Relaxed structures: Fm-3m LaMg3(110) on P42/mnm RuO2(100)

1 cell of LaMg3(110) on 3 of RuO2(100), with [1-10] along [01-1]; the film is strained by +3.6% and +2.0% in the plane and −1.6% along its normal. The learned potential PET-MAD placed the film on the substrate, for up to three pairs of terminations. DFT then relaxed up to 6 Å on each side of the interface, with the rest of the substrate held and the rest of the film rigid, and the same atoms of each slab alone.

The interface (5 La, 15 Mg, 36 O and 18 Ru atoms), relaxed in r2SCAN+rVV10:
74
Lattice="3.1103 4.4686 0 -6.2205 4.4686 0 0 0 38.4" pbc="T T F"
O -0.001 1.589 6.806
O -3.111 6.058 6.806
O -0.001 6.058 6.806
Ru -1.556 2.157 7.734
Ru -4.666 6.625 7.734
Ru -1.556 6.625 7.734
O -3.109 3.132 8.579
O 0.001 3.132 8.579
O -3.109 7.601 8.579
O -4.665 5.34 9.106
O -1.555 5.34 9.106
O 1.555 5.34 9.106
Ru 0 0.006 9.975
Ru -3.11 4.475 9.975
Ru 0 4.475 9.975
O -4.665 3.604 10.843
O -1.554 3.604 10.843
O 1.556 3.604 10.843
O 0.001 1.369 11.354
O -3.11 5.838 11.354
O 0.001 5.838 11.354
Ru -1.555 2.234 12.218
Ru 1.555 2.234 12.218
Ru -1.555 6.703 12.218
O -3.11 3.104 13.087
O 0 3.104 13.087
O -3.11 7.572 13.087
O -4.665 5.338 13.583
O -1.555 5.338 13.583
O 1.555 5.338 13.583
Ru 0.004 4.46 14.361
Ru 0.005 0.017 14.477
Ru -3.116 4.481 14.469
O 1.521 3.62 15.441
O -4.669 3.658 15.362
O -1.514 3.644 15.466
O 0.012 5.959 15.736
O -3.142 5.884 15.832
O 0.005 1.317 15.905
Ru -1.609 6.778 16.692
Ru -1.52 2.148 16.821
Ru -4.678 6.596 16.831
Ru 0.012 4.318 16.9
O -3.115 7.499 17.641
O -3.091 2.878 17.83
O -1.494 5.215 17.995
O 0.001 2.737 18.073
O 1.446 5.093 18.195
O -4.613 5.296 18.275
Ru -3.084 4.445 18.99
Ru -3.151 8.708 19.076
La -0.141 5.843 19.809
Mg 0.09 2.45 20.026
O -4.528 3.366 20.221
O -1.671 3.335 20.256
O -0.028 0.782 21.098
Mg -3.156 7.546 21.279
Mg -2.998 4.113 21.507
La 0.664 1.091 23.192
Mg 0.533 4.397 23.526
Mg -2.166 6.367 23.766
Mg -2.338 3.097 24.151
Mg -0.725 2.024 26.454
Mg -3.77 4.167 26.454
La -0.693 5.33 26.454
Mg -3.804 7.565 26.453
Mg 0.884 4.166 28.975
Mg -2.275 6.493 28.97
Mg -2.252 3.091 29.052
La -5.363 5.331 29.08
Mg -3.809 7.561 31.404
La -0.702 5.327 31.505
Mg -0.673 1.976 31.706
Mg -3.839 4.21 31.712

The strained slab of Fm-3m LaMg3(110) alone (5 La and 15 Mg atoms), relaxed in r2SCAN+rVV10:
20
Lattice="3.1103 4.4686 0 -6.2205 4.4686 0 0 0 24" pbc="T T F"
Mg -0.739 1.958 6.676
Mg -3.885 4.174 6.676
La -0.757 5.301 6.849
Mg -3.866 7.535 6.997
La -5.42 5.303 9.323
Mg -2.31 3.068 9.357
Mg 0.837 4.136 9.444
Mg -2.346 6.469 9.445
Mg -0.783 2.001 12.001
Mg -3.829 4.144 12.002
La -0.751 5.306 12.001
Mg -3.862 7.542 12
Mg 0.826 4.143 14.522
Mg -2.333 6.47 14.517
Mg -2.31 3.067 14.599
La -5.421 5.308 14.627
Mg -3.867 7.538 16.951
La -0.76 5.304 17.052
Mg -0.731 1.953 17.253
Mg -3.897 4.187 17.259
